Relaxed point defects in PaNBr (R-3m)

Each is one defect in a periodic cell, named by the atoms that it adds and removes. Nearby atoms may have rearranged, and its site needn't be the most stable one. Unless it was free, the lattice is the bulk crystal's, which may come from another functional.

C in place of one N atom (Br16CN15Pa16, charge +1, atomic moments summing to 1.6 μB), loosely relaxed in r2SCAN+rVV10:
48
Lattice="-9.7544 3.379 0 -1.9509 -10.1371 0 3.9018 -2.2527 9.9751" pbc="T T T"
Br -5.86 -7.877 1.556
Br -1.949 -7.849 1.572
Br -7.787 -4.509 1.571
Br -3.905 -4.508 1.561
Br -9.743 -1.129 1.562
Br -5.856 -1.129 1.579
Br -1.962 -1.145 1.576
Br -7.766 2.229 1.561
Pa -3.927 -8.991 3.579
Pa -9.744 -5.653 3.591
Pa -5.849 -5.638 3.627
Pa -1.947 -5.586 3.605
Pa -7.813 -2.256 3.63
Pa -3.933 -2.277 3.612
Pa 0.039 -2.252 3.594
Pa -5.834 1.124 3.633
C -1.982 -10.128 4.103
N -7.807 -6.768 4.143
N -3.858 -6.773 4.129
N -0.049 -6.779 4.129
N -5.861 -3.39 4.146
N -1.956 -3.342 4.127
N -7.79 -0.003 4.145
N -3.865 -0.045 4.141
N -3.891 -9.012 5.841
N -0.026 -8.99 5.839
N -1.948 -5.655 5.83
N -5.855 -5.631 5.841
N -7.808 -2.245 5.844
N -3.877 -2.245 5.841
N -0.016 -2.242 5.837
N -5.838 1.132 5.845
Pa -1.931 -10.159 6.371
Pa -7.823 -6.758 6.357
Pa -3.922 -6.765 6.355
Pa 0.018 -6.758 6.359
Pa -5.858 -3.378 6.36
Pa -1.947 -3.404 6.354
Pa 1.955 -3.367 6.36
Pa -3.91 -0.003 6.371
Br 0.007 -11.267 8.421
Br -5.862 -7.876 8.41
Br -1.957 -7.882 8.401
Br 1.95 -7.882 8.407
Br -3.903 -4.508 8.401
Br -0.001 -4.504 8.403
Br -5.864 -1.132 8.41
Br -1.958 -1.148 8.409

C in place of one N atom (Br16CN15Pa16, atomic moments summing to 0.8 μB), loosely relaxed in r2SCAN+rVV10:
48
Lattice="-9.7544 3.379 0 -1.9509 -10.1371 0 3.9018 -2.2527 9.9751" pbc="T T T"
Br -5.853 -7.872 1.545
Br -9.745 -1.145 1.547
Br -1.95 -7.85 1.555
Br -7.794 -4.502 1.559
Br -3.912 -4.505 1.562
Br -5.856 -1.136 1.562
Br -1.961 -1.138 1.573
Br -7.767 2.236 1.552
Pa -3.894 -8.971 3.601
Pa -9.767 -5.638 3.607
Pa -5.864 -5.637 3.632
Pa -1.947 -5.609 3.628
Pa -7.813 -2.259 3.633
Pa -3.933 -2.27 3.62
Pa 0.04 -2.267 3.6
Pa -5.829 1.121 3.627
C -1.995 -10.168 4.104
N -7.81 -6.778 4.131
N -0.015 -6.759 4.13
N -3.898 -6.743 4.136
N -5.861 -3.388 4.144
N -1.965 -3.333 4.129
N -7.783 -0.009 4.136
N -3.866 -0.042 4.129
N -3.902 -9.013 5.846
N 0.003 -9.009 5.838
N -5.854 -5.632 5.847
N -1.949 -5.616 5.838
N -7.802 -2.253 5.847
N -0.002 -2.25 5.846
N -3.888 -2.245 5.844
N -5.836 1.123 5.837
Pa -7.816 -6.763 6.346
Pa -3.897 -6.764 6.35
Pa -0.005 -6.772 6.343
Pa 1.953 -3.378 6.35
Pa -1.944 -10.139 6.356
Pa -5.859 -3.387 6.358
Pa -1.946 -3.384 6.356
Pa -3.899 0.001 6.358
Br 0.012 -11.274 8.423
Br -5.857 -7.882 8.413
Br -1.955 -7.875 8.418
Br 1.94 -7.887 8.411
Br -3.905 -4.512 8.414
Br -0.002 -4.512 8.41
Br -5.86 -1.13 8.418
Br -1.96 -1.136 8.431

C in place of one N atom (Br32CN31Pa32, charge -1), relaxed in r2SCAN+rVV10:
96
Lattice="7.8035 -4.5054 -9.9751 0 9.0107 -9.9751 7.8035 4.5054 9.9751" pbc="T T T"
Pa 7.804 2.257 -16.342
Pa 5.857 5.63 -16.342
Pa 9.75 5.629 -16.342
C 7.804 4.505 -15.846
N 7.803 2.239 -14.111
N 5.841 5.639 -14.112
N 9.765 5.639 -14.111
Pa 7.803 4.506 -13.611
Br 7.805 0.004 -11.536
Br 5.844 3.376 -11.526
Br 9.764 3.375 -11.525
Br 3.903 6.76 -11.537
Br 7.803 6.77 -11.526
Br 11.704 6.759 -11.536
Br 7.805 -2.228 -8.423
Br 5.85 1.129 -8.417
Br 9.757 1.13 -8.417
Br 3.904 4.497 -8.417
Br 7.803 4.504 -8.416
Br 11.702 4.498 -8.417
Br 1.974 7.869 -8.422
Br 5.858 7.883 -8.417
Br 9.748 7.883 -8.417
Br 13.633 7.871 -8.423
Pa 7.804 0.005 -6.35
Pa 3.906 6.756 -6.35
Pa 11.702 6.756 -6.351
Pa 3.906 -0.003 -6.347
Pa 11.701 -0.003 -6.347
Pa 1.95 3.385 -6.347
Pa 5.851 3.378 -6.35
Pa 9.757 3.378 -6.35
Pa 13.657 3.385 -6.347
Pa 7.804 6.761 -6.349
Pa 5.848 10.135 -6.346
Pa 9.76 10.135 -6.347
N 5.858 -1.115 -5.842
N 9.749 -1.115 -5.841
N 3.9 2.252 -5.839
N 7.804 2.26 -5.841
N 11.707 2.252 -5.839
N 1.963 5.632 -5.841
N 5.859 5.628 -5.841
N 9.748 5.628 -5.841
N 13.645 5.632 -5.841
N 3.908 9.001 -5.841
N 7.804 9.013 -5.839
N 11.699 9.001 -5.842
N 3.902 0 -4.135
N 7.803 0.009 -4.138
N 11.704 0.001 -4.134
N 1.95 3.38 -4.134
N 5.85 3.378 -4.137
N 9.756 3.379 -4.136
N 13.655 3.38 -4.135
N 3.908 6.754 -4.138
N 7.803 6.76 -4.136
N 11.698 6.754 -4.138
N 5.852 10.137 -4.134
N 9.754 10.137 -4.135
Pa 5.859 -1.136 -3.629
Pa 9.747 -1.136 -3.629
Pa 3.899 2.252 -3.627
Pa 7.803 2.254 -3.627
Pa 11.707 2.252 -3.627
Pa 1.945 5.644 -3.629
Pa 5.852 5.632 -3.627
Pa 9.754 5.632 -3.627
Pa 13.661 5.644 -3.629
Pa 3.888 9.01 -3.629
Pa 7.803 9.014 -3.626
Pa 11.718 9.01 -3.629
Br 1.949 1.128 -1.56
Br 5.854 1.132 -1.563
Br 9.754 1.132 -1.563
Br 13.658 1.128 -1.56
Br 3.905 4.505 -1.563
Br 7.804 4.507 -1.56
Br 11.703 4.505 -1.563
Br 5.855 7.884 -1.563
Br 9.753 7.884 -1.563
Br 7.804 11.266 -1.56
Br 3.916 2.26 1.549
Br 11.69 2.261 1.548
Br 7.803 8.992 1.548
Br 7.803 2.252 1.564
Br 5.852 5.631 1.564
Br 9.753 5.631 1.564
Pa 7.803 4.505 3.629
N 5.854 3.38 4.136
N 9.754 3.38 4.136
N 7.804 6.757 4.136
N 7.803 4.506 5.841
Pa 5.849 3.378 6.348
Pa 9.756 3.378 6.347
Pa 7.803 6.762 6.348

One Pa vacancy (Br16N16Pa15, charge -3, atomic moments summing to 1.5 μB), loosely relaxed in r2SCAN+rVV10:
47
Lattice="-9.7544 3.379 0 -1.9509 -10.1371 0 3.9018 -2.2527 9.9751" pbc="T T T"
Br -5.839 -7.887 1.524
Br -1.953 -7.821 1.52
Br -7.812 -4.509 1.536
Br -3.918 -4.503 1.528
Br -9.755 -1.086 1.544
Br -5.853 -1.131 1.531
Br -1.998 -1.148 1.523
Br -7.766 2.235 1.524
Pa -5.867 -5.634 3.607
Pa -1.962 -5.632 3.613
Pa -3.895 -2.253 3.622
Pa -7.818 -2.238 3.608
Pa -5.858 1.13 3.614
Pa -3.871 -9.031 3.656
Pa -9.809 -5.666 3.666
Pa 0.003 -2.185 3.682
N -1.971 -10.119 3.837
N -7.784 -6.781 4.118
N -3.905 -6.739 4.122
N -0.017 -6.733 4.116
N -5.864 -3.376 4.128
N -1.969 -3.386 4.123
N -7.777 -0.003 4.119
N -3.908 -0.027 4.126
N -4.144 -8.865 5.822
N 0.216 -8.863 5.816
N -0.016 -2.535 5.827
N -1.953 -5.684 5.859
N -5.873 -5.612 5.857
N -7.808 -2.247 5.856
N -3.864 -2.232 5.863
N -5.841 1.137 5.861
Pa -7.844 -6.755 6.392
Pa -3.93 -6.773 6.388
Pa 0.018 -6.787 6.392
Pa -5.841 -3.367 6.37
Pa -1.922 -3.401 6.396
Pa 1.946 -3.351 6.389
Pa -3.888 0.016 6.393
Br -1.965 -7.856 8.348
Br 0.036 -11.293 8.382
Br -1.988 -1.162 8.359
Br -5.871 -7.877 8.475
Br 1.984 -7.86 8.473
Br -3.932 -4.516 8.458
Br 0.012 -4.539 8.477
Br -5.854 -1.142 8.462

One Pa vacancy (Br16N16Pa15, charge -4, atomic moments summing to 0.7 μB), loosely relaxed in r2SCAN+rVV10:
47
Lattice="-9.7544 3.379 0 -1.9509 -10.1371 0 3.9018 -2.2527 9.9751" pbc="T T T"
Br -5.845 -7.876 1.53
Br -1.954 -7.836 1.492
Br -7.814 -4.506 1.51
Br -3.912 -4.499 1.52
Br -9.75 -1.091 1.532
Br -5.854 -1.128 1.537
Br -1.991 -1.146 1.503
Br -7.779 2.244 1.507
Pa -1.958 -5.657 3.623
Pa -5.857 -5.615 3.624
Pa -7.826 -2.25 3.625
Pa -3.861 -2.235 3.642
Pa -5.883 1.152 3.633
Pa -3.872 -9.06 3.672
Pa -9.805 -5.664 3.673
Pa -0.009 -2.165 3.703
N -1.957 -10.104 3.817
N -3.919 -6.762 4.123
N -0.018 -6.751 4.126
N -7.759 -6.737 4.129
N -5.856 -3.364 4.134
N -1.969 -3.427 4.14
N -7.795 -0.037 4.129
N -3.946 -0.008 4.13
N -4.114 -8.881 5.822
N 0.213 -8.872 5.826
N -5.85 -5.603 5.847
N -0.003 -2.526 5.835
N -1.951 -5.709 5.863
N -7.812 -2.264 5.852
N -3.866 -2.245 5.854
N -5.869 1.163 5.859
Pa -3.929 -6.791 6.367
Pa 0.006 -6.781 6.385
Pa -7.825 -6.743 6.369
Pa -5.834 -3.35 6.357
Pa -1.929 -3.4 6.378
Pa 1.947 -3.367 6.363
Pa -3.896 0.016 6.364
Br 0.028 -11.278 8.352
Br -1.975 -7.86 8.372
Br -1.996 -1.162 8.355
Br -5.872 -7.873 8.491
Br 1.985 -7.867 8.49
Br -3.92 -4.515 8.476
Br 0.013 -4.525 8.501
Br -5.853 -1.131 8.475

One N vacancy (Br16N15Pa16, charge +1), loosely relaxed in r2SCAN+rVV10:
47
Lattice="-9.7544 3.379 0 -1.9509 -10.1371 0 3.9018 -2.2527 9.9751" pbc="T T T"
Br -5.863 -7.873 1.552
Br -1.946 -7.911 1.587
Br -7.795 -4.501 1.558
Br -3.885 -4.508 1.571
Br -9.755 -1.146 1.556
Br -5.844 -1.115 1.575
Br -1.929 -1.114 1.586
Br -7.818 2.262 1.58
Pa -3.926 -8.997 3.623
Pa -9.739 -5.622 3.63
Pa -5.855 -5.626 3.616
Pa -1.948 -5.638 3.618
Pa -7.804 -2.255 3.618
Pa 0 -2.278 3.624
Pa -3.895 -2.248 3.613
Pa -5.858 1.137 3.617
N -3.9 -6.777 4.131
N -0.004 -6.782 4.132
N -7.823 -6.747 4.131
N -5.845 -3.375 4.13
N -1.935 -3.373 4.129
N -7.817 0.009 4.132
N -3.889 0.012 4.13
N -3.878 -9.023 5.835
N -0.032 -9.026 5.841
N -5.855 -5.629 5.832
N -1.948 -5.633 5.834
N -7.807 -2.249 5.833
N -3.892 -2.244 5.831
N 0.002 -2.216 5.836
N -5.858 1.137 5.833
Pa -7.8 -6.754 6.35
Pa -3.905 -6.756 6.349
Pa -5.846 -3.374 6.346
Pa -1.951 -3.385 6.346
Pa -3.91 0.004 6.349
Pa -1.956 -10.139 6.385
Pa 0.004 -6.76 6.351
Pa 1.952 -3.384 6.351
Br 0.001 -11.266 8.401
Br -5.863 -7.879 8.396
Br -1.959 -7.878 8.4
Br 1.946 -7.884 8.398
Br -3.897 -4.501 8.393
Br -0.006 -4.503 8.398
Br -5.857 -1.121 8.397
Br -1.967 -1.125 8.4

One Br vacancy (Br15N16Pa16, charge +1, atomic moments summing to 1.5 μB), loosely relaxed in r2SCAN+rVV10:
47
Lattice="-9.7544 3.379 0 -1.9509 -10.1371 0 3.9018 -2.2527 9.9751" pbc="T T T"
Br -1.957 -7.876 1.547
Br -7.795 -4.524 1.542
Br -5.838 -1.115 1.545
Br -1.957 -1.12 1.543
Br -7.785 2.248 1.547
Br -3.9 -4.504 1.551
Br -9.761 -1.134 1.565
Pa -3.864 -9.031 3.606
Pa -9.731 -5.641 3.612
Pa -5.852 -5.59 3.606
Pa -1.966 -5.638 3.613
Pa -7.814 -2.26 3.614
Pa -0.006 -2.261 3.616
Pa -3.901 -2.224 3.614
Pa -5.888 1.107 3.611
N -1.939 -10.144 4.132
N -7.749 -6.794 4.117
N -3.955 -6.793 4.111
N -0.011 -6.769 4.125
N -5.847 -3.373 4.134
N -1.964 -3.382 4.124
N -7.805 -0.007 4.139
N -3.905 0.06 4.116
N -3.902 -9.005 5.829
N 0.019 -9.018 5.826
N -5.848 -5.635 5.829
N -1.969 -5.64 5.824
N -7.805 -2.257 5.833
N -0.001 -2.253 5.833
N -3.899 -2.227 5.827
N -5.851 1.128 5.834
Pa -0.006 -6.76 6.344
Pa -1.954 -3.383 6.347
Pa -1.94 -10.142 6.353
Pa -7.799 -6.762 6.367
Pa -3.904 -6.764 6.366
Pa -5.845 -3.373 6.355
Pa 1.94 -3.391 6.358
Pa -3.902 0.007 6.367
Br -0.017 -11.276 8.423
Br -5.855 -7.886 8.437
Br -1.943 -7.9 8.414
Br 1.947 -7.869 8.405
Br -3.902 -4.494 8.407
Br -0.008 -4.511 8.395
Br -5.869 -1.131 8.409
Br -1.934 -1.127 8.417

One Br vacancy (Br15N16Pa16, charge -1), loosely relaxed in r2SCAN+rVV10:
47
Lattice="-9.7544 3.379 0 -1.9509 -10.1371 0 3.9018 -2.2527 9.9751" pbc="T T T"
Br -1.975 -7.871 1.549
Br -7.795 -4.53 1.549
Br -3.899 -4.524 1.549
Br -5.834 -1.116 1.545
Br -1.962 -1.117 1.546
Br -7.777 2.257 1.546
Br -9.754 -1.131 1.556
Pa -3.921 -9 3.611
Pa -5.853 -5.654 3.611
Pa -9.751 -5.637 3.63
Pa -1.959 -5.636 3.635
Pa -7.803 -2.251 3.625
Pa 0.001 -2.252 3.624
Pa -3.905 -2.247 3.63
Pa -5.827 1.137 3.607
N -1.947 -10.143 4.122
N -7.794 -6.765 4.124
N -3.914 -6.769 4.121
N -0.003 -6.762 4.125
N -5.854 -3.38 4.125
N -1.953 -3.382 4.125
N -7.802 -0.001 4.123
N -3.901 0.008 4.121
N -3.874 -9.024 5.835
N 0.014 -9.017 5.836
N -5.853 -5.603 5.834
N -1.96 -5.637 5.841
N -0.003 -2.258 5.832
N -7.811 -2.249 5.833
N -3.9 -2.237 5.836
N -5.871 1.113 5.829
Pa -1.942 -10.143 6.336
Pa -7.78 -6.771 6.347
Pa -3.927 -6.777 6.349
Pa -0.005 -6.767 6.338
Pa -5.852 -3.376 6.338
Pa -1.959 -3.381 6.338
Pa 1.953 -3.377 6.336
Pa -3.9 0.028 6.346
Br -0.004 -11.268 8.423
Br -5.856 -7.886 8.439
Br -1.953 -7.905 8.419
Br 1.942 -7.875 8.408
Br -3.901 -4.498 8.41
Br -0.012 -4.514 8.4
Br -5.859 -1.124 8.41
Br -1.94 -1.121 8.419

One Br vacancy (Br15N16Pa16, charge +2, atomic moments summing to 0.7 μB), loosely relaxed in r2SCAN+rVV10:
47
Lattice="-9.7544 3.379 0 -1.9509 -10.1371 0 3.9018 -2.2527 9.9751" pbc="T T T"
Br -1.971 -7.894 1.541
Br -7.787 -4.525 1.54
Br -3.919 -4.514 1.541
Br -9.749 -1.125 1.549
Br -5.844 -1.105 1.545
Br -1.963 -1.102 1.541
Br -7.78 2.254 1.544
Pa -3.87 -9.03 3.602
Pa -9.751 -5.632 3.584
Pa -5.855 -5.592 3.603
Pa -1.954 -5.632 3.578
Pa -7.811 -2.253 3.596
Pa -0.006 -2.257 3.595
Pa -3.902 -2.247 3.587
Pa -5.889 1.106 3.605
N -1.966 -10.133 4.128
N -7.775 -6.781 4.108
N -3.939 -6.782 4.101
N -0.001 -6.764 4.111
N -5.854 -3.397 4.129
N -1.953 -3.381 4.111
N -7.791 0.005 4.137
N -3.907 0.032 4.109
N -3.956 -8.975 5.846
N -0.007 -9.014 5.837
N -5.85 -5.695 5.846
N -1.944 -5.629 5.831
N -3.907 -2.256 5.839
N -7.796 -2.246 5.848
N 0.01 -2.247 5.847
N -5.793 1.16 5.85
Pa -1.959 -10.14 6.379
Pa 0.007 -6.757 6.365
Pa -7.845 -6.736 6.378
Pa -3.859 -6.737 6.374
Pa -5.856 -3.391 6.38
Pa -1.942 -3.381 6.366
Pa 1.953 -3.382 6.384
Pa -3.902 -0.051 6.38
Br -0.014 -11.255 8.425
Br -5.856 -7.884 8.377
Br -1.948 -7.889 8.418
Br 1.944 -7.889 8.413
Br -3.896 -4.509 8.413
Br 0.009 -4.509 8.409
Br -5.849 -1.142 8.417
Br -1.945 -1.127 8.421

One interstitial Pa atom (Br16N16Pa17, charge +1, atomic moments summing to 3.2 μB), loosely relaxed in r2SCAN+rVV10:
49
Lattice="-9.7544 3.379 0 -1.9509 -10.1371 0 3.9018 -2.2527 9.9751" pbc="T T T"
Pa -3.872 -6.764 0.097
Br -6.029 -7.98 1.497
Br -1.742 -8.004 1.497
Br -7.793 -4.51 1.51
Br -3.899 -4.284 1.489
Br -9.756 -1.127 1.508
Br -5.863 -1.114 1.531
Br -1.942 -1.107 1.512
Br -7.807 2.242 1.538
Pa -3.905 -9.005 3.575
Pa -9.736 -5.656 3.634
Pa -5.861 -5.632 3.565
Pa -1.953 -5.626 3.564
Pa -7.798 -2.26 3.578
Pa -0.002 -2.257 3.591
Pa -3.891 -2.211 3.607
Pa -5.873 1.12 3.631
N -1.962 -10.144 4.13
N -0.001 -6.765 4.122
N -3.91 -6.748 4.084
N -5.848 -3.378 4.111
N -1.943 -3.383 4.116
N -7.813 -0.017 4.119
N -3.893 0.012 4.132
N -7.817 -6.75 4.15
N -3.886 -8.986 5.832
N -5.853 -5.62 5.819
N -1.957 -5.643 5.823
N -7.801 -2.268 5.831
N 0.009 -2.259 5.849
N -3.883 -2.239 5.845
N -0.01 -9.007 5.896
N -5.859 1.122 5.864
Pa -3.938 -6.726 6.329
Pa -0.007 -6.727 6.343
Pa -5.815 -3.367 6.336
Pa -1.987 -10.161 6.351
Pa -7.799 -6.762 6.404
Pa -1.944 -3.389 6.357
Pa 1.951 -3.425 6.35
Pa -3.896 0.014 6.378
Br -3.892 -4.503 8.43
Br -0.006 -4.532 8.448
Br -5.843 -1.138 8.434
Br -1.949 -1.137 8.447
Br -0.023 -11.428 8.502
Br -5.845 -7.876 8.459
Br -2.065 -7.833 8.493
Br 2.082 -7.783 8.487

One interstitial Pa atom (Br16N16Pa17, charge +3), relaxed in r2SCAN+rVV10:
49
Lattice="-9.7544 3.379 0 -1.9509 -10.1371 0 3.9018 -2.2527 9.9751" pbc="T T T"
Br -5.942 -7.948 1.515
Br -1.841 -7.934 1.492
Br -3.91 -4.388 1.511
Br -7.794 -4.5 1.566
Br -9.757 -1.114 1.554
Br -5.851 -1.116 1.573
Br -1.954 -1.119 1.563
Br -7.801 2.245 1.59
Pa -3.896 -9.018 3.618
Pa -9.755 -5.631 3.616
Pa -5.854 -5.63 3.609
Pa -1.945 -5.619 3.605
Pa -0.024 -2.257 3.608
Pa -7.811 -2.229 3.594
Pa -3.903 -2.225 3.628
Pa -5.848 1.106 3.633
N -1.93 -10.146 4.137
N -7.818 -6.753 4.138
N -3.9 -6.764 4.122
N 0.008 -6.778 4.125
N -5.88 -3.409 4.122
N -1.96 -3.382 4.137
N -7.799 0.031 4.128
N -3.889 -0.006 4.155
N -3.907 -8.99 5.841
N -0.002 -9.004 5.845
N -5.837 -5.639 5.829
N -1.967 -5.624 5.829
N -3.903 -2.282 5.838
N 0.011 -2.25 5.829
N -7.813 -2.246 5.811
N -5.822 1.156 5.845
Pa -0.003 -6.751 6.349
Pa -5.854 -3.359 6.333
Pa 1.955 -3.407 6.339
Pa -1.953 -10.15 6.361
Pa -7.799 -6.761 6.358
Pa -3.899 -6.759 6.35
Pa -1.925 -3.375 6.359
Pa -3.892 -0.024 6.373
Br -5.86 -7.89 8.401
Br -3.901 -4.497 8.377
Br 0.006 -4.512 8.403
Br -5.851 -1.136 8.394
Br -1.944 -1.138 8.411
Br 0.011 -11.38 8.455
Br -2.059 -7.836 8.476
Br 2.042 -7.822 8.451
Pa 0.001 -9.011 9.97

One interstitial Pa atom (Br16N16Pa17, charge -1, atomic moments summing to 1.6 μB), relaxed in r2SCAN+rVV10:
49
Lattice="-9.7544 3.379 0 -1.9509 -10.1371 0 3.9018 -2.2527 9.9751" pbc="T T T"
Pa -7.812 0 0.125
Br -7.794 -4.495 1.55
Br -9.955 -1.242 1.512
Br -5.642 -1.243 1.505
Br -7.799 2.481 1.506
Br -5.839 -7.869 1.552
Br -1.971 -7.876 1.572
Br -3.9 -4.515 1.579
Br -1.936 -1.135 1.556
Pa -0.001 -2.265 3.618
Pa -7.803 -2.245 3.62
Pa -5.858 1.129 3.609
Pa -3.913 -9.026 3.654
Pa -9.755 -5.606 3.662
Pa -5.853 -5.619 3.662
Pa -1.972 -5.641 3.687
Pa -3.877 -2.273 3.694
N -7.8 0.001 4.124
N -1.955 -10.138 4.159
N -3.915 -6.774 4.176
N 0.002 -6.768 4.169
N -7.794 -6.746 4.16
N -5.85 -3.382 4.184
N -1.95 -3.386 4.176
N -3.904 -0.007 4.174
N -3.908 -9.015 5.9
N 0.008 -9.003 5.898
N -1.946 -5.653 5.911
N -5.856 -5.629 5.911
N 0.026 -2.251 5.874
N -7.796 -2.243 5.887
N -3.901 -2.249 5.938
N -5.846 1.133 5.876
Pa -1.93 -10.143 6.386
Pa -7.799 -6.769 6.397
Pa -3.902 -6.786 6.408
Pa 0.017 -6.748 6.412
Pa -5.854 -3.372 6.432
Pa -1.932 -3.382 6.449
Pa 1.946 -3.364 6.375
Pa -3.912 0 6.423
Br 0.012 -11.267 8.488
Br -5.86 -7.9 8.509
Br -1.934 -7.899 8.492
Br 1.961 -7.892 8.506
Br 0.03 -4.511 8.508
Br -5.992 -1.04 8.537
Br -3.883 -4.673 8.554
Br -1.801 -1.057 8.555

One interstitial Pa atom (Br16N16Pa17, charge -3, atomic moments summing to 1.5 μB), loosely relaxed in r2SCAN+rVV10:
49
Lattice="-9.7544 3.379 0 -1.9509 -10.1371 0 3.9018 -2.2527 9.9751" pbc="T T T"
Br -1.795 -7.966 1.444
Br -3.898 -4.332 1.442
Br -6.002 -7.967 1.466
Br -7.82 -4.505 1.493
Br -9.738 -1.105 1.494
Br -5.876 -1.119 1.507
Br -1.925 -1.123 1.488
Br -7.808 2.255 1.517
Pa -3.886 -8.999 3.568
Pa -9.766 -5.635 3.648
Pa -5.861 -5.646 3.555
Pa -1.956 -5.64 3.568
Pa -7.82 -2.268 3.611
Pa -3.896 -2.243 3.597
Pa 0.006 -2.235 3.628
Pa -5.848 1.142 3.626
N -7.828 -6.753 4.143
N -3.908 -6.754 4.085
N 0.009 -6.767 4.139
N -5.86 -3.362 4.104
N -1.935 -3.362 4.111
N -7.801 -0.013 4.121
N -3.892 -0.022 4.113
N -1.951 -10.157 4.153
N -5.845 -5.621 5.827
N -3.889 -2.241 5.845
N -3.909 -8.999 5.858
N 0.003 -9.014 5.897
N -1.958 -5.617 5.854
N 0 -2.272 5.877
N -7.799 -2.247 5.855
N -5.84 1.117 5.86
Pa -3.919 -6.745 6.309
Pa -5.831 -3.381 6.321
Pa -1.95 -3.396 6.347
Pa 1.959 -3.406 6.35
Pa -3.882 0.014 6.345
Pa -1.944 -10.129 6.424
Pa -0.012 -6.772 6.41
Pa -7.798 -6.748 6.403
Br 0.028 -11.527 8.523
Br -5.862 -7.885 8.476
Br 2.173 -7.771 8.509
Br -2.197 -7.742 8.524
Br -3.9 -4.489 8.453
Br -0.01 -4.526 8.488
Br -5.811 -1.141 8.454
Br -1.964 -1.143 8.488
Pa -0.011 -9.016 9.848

One interstitial Pa atom (Br16N16Pa17, charge +2, atomic moments summing to 0.6 μB), loosely relaxed in r2SCAN+rVV10:
49
Lattice="-9.7544 3.379 0 -1.9509 -10.1371 0 3.9018 -2.2527 9.9751" pbc="T T T"
Br -1.813 -7.953 1.479
Br -5.966 -7.919 1.485
Br -7.801 -4.506 1.513
Br -3.901 -4.364 1.478
Br -9.762 -1.13 1.515
Br -5.849 -1.115 1.531
Br -1.953 -1.109 1.526
Br -7.806 2.251 1.543
Pa -3.892 -9.016 3.605
Pa -9.729 -5.661 3.619
Pa -5.881 -5.603 3.598
Pa -1.93 -5.617 3.596
Pa -7.807 -2.265 3.58
Pa -0.015 -2.262 3.594
Pa -3.896 -2.191 3.616
Pa -5.892 1.101 3.625
N -1.959 -10.15 4.128
N -7.78 -6.777 4.139
N -3.911 -6.751 4.083
N 0.003 -6.785 4.124
N -5.837 -3.378 4.108
N -1.963 -3.374 4.123
N -7.817 -0.017 4.113
N -3.891 0.034 4.135
N -3.889 -8.989 5.839
N -5.86 -5.617 5.829
N -1.95 -5.638 5.837
N -7.803 -2.268 5.828
N 0.004 -2.257 5.846
N -0.002 -9.025 5.872
N -3.891 -2.231 5.852
N -5.866 1.126 5.862
Pa -3.921 -6.731 6.343
Pa -1.96 -10.16 6.36
Pa -7.797 -6.776 6.391
Pa 0.003 -6.76 6.37
Pa -5.826 -3.354 6.356
Pa -1.944 -3.383 6.379
Pa 1.942 -3.428 6.354
Pa -3.892 0.015 6.394
Br -3.893 -4.503 8.431
Br -0.003 -4.529 8.441
Br -5.845 -1.128 8.434
Br -1.945 -1.126 8.45
Br -0.01 -11.435 8.495
Br -5.851 -7.878 8.458
Br -2.095 -7.825 8.482
Br 2.098 -7.81 8.471
Pa 0.02 -9.004 9.936

One interstitial Pa atom (Br16N16Pa17, charge -2, atomic moments summing to 2.3 μB), loosely relaxed in r2SCAN+rVV10:
49
Lattice="-9.7544 3.379 0 -1.9509 -10.1371 0 3.9018 -2.2527 9.9751" pbc="T T T"
Br -7.782 -4.518 1.541
Br -9.909 -1.189 1.514
Br -5.679 -1.223 1.504
Br -1.948 -1.116 1.542
Br -7.825 2.433 1.493
Br -5.839 -7.869 1.551
Br -1.965 -7.878 1.563
Br -3.908 -4.51 1.565
Pa -0.02 -2.266 3.63
Pa -7.796 -2.24 3.626
Pa -5.855 1.111 3.616
Pa -3.914 -9.02 3.657
Pa -9.736 -5.62 3.654
Pa -5.849 -5.618 3.678
Pa -1.95 -5.626 3.678
Pa -3.917 -2.26 3.682
N -1.947 -10.135 4.149
N -7.827 0.012 4.135
N -7.783 -6.754 4.166
N -3.898 -6.773 4.169
N 0.015 -6.779 4.168
N -5.858 -3.397 4.207
N -1.969 -3.38 4.197
N -3.887 -0.011 4.186
N -3.884 -9.008 5.893
N 0.02 -9.003 5.895
N -5.846 -5.651 5.926
N -1.934 -5.646 5.912
N -3.912 -2.255 5.932
N -7.805 -2.229 5.899
N -0.006 -2.244 5.872
N -5.853 1.133 5.89
Pa -1.918 -10.136 6.369
Pa -7.791 -6.776 6.401
Pa -3.885 -6.788 6.396
Pa 0.027 -6.76 6.405
Pa 1.939 -3.354 6.373
Pa -3.9 -0.013 6.45
Pa -5.848 -3.379 6.465
Pa -1.967 -3.369 6.457
Br 0.002 -11.247 8.506
Br -5.853 -7.902 8.529
Br -1.91 -7.906 8.5
Br 1.944 -7.901 8.531
Br -0.011 -4.505 8.53
Br -3.879 -4.79 8.576
Br -6.09 -0.977 8.564
Br -1.703 -1.009 8.554
Pa -3.884 -2.26 9.89
